Relaxed structures from a DFT study of gaseous NMe; name: methylnitrogen

They can include metastable forms and fragments. An ion may have rearranged or come apart. Learned potentials proposed many of the starting structures.

The neutral form of NMe (1 C, 3 H and 1 N atoms, triplet), relaxed in ωB97X-D3(BJ):
5
pbc="F F F"
N 0.428 -0.273 1.264
C -0.016 0.01 -0.046
H -1.096 0.219 -0.053
H 0.176 -0.844 -0.713
H 0.509 0.889 -0.451
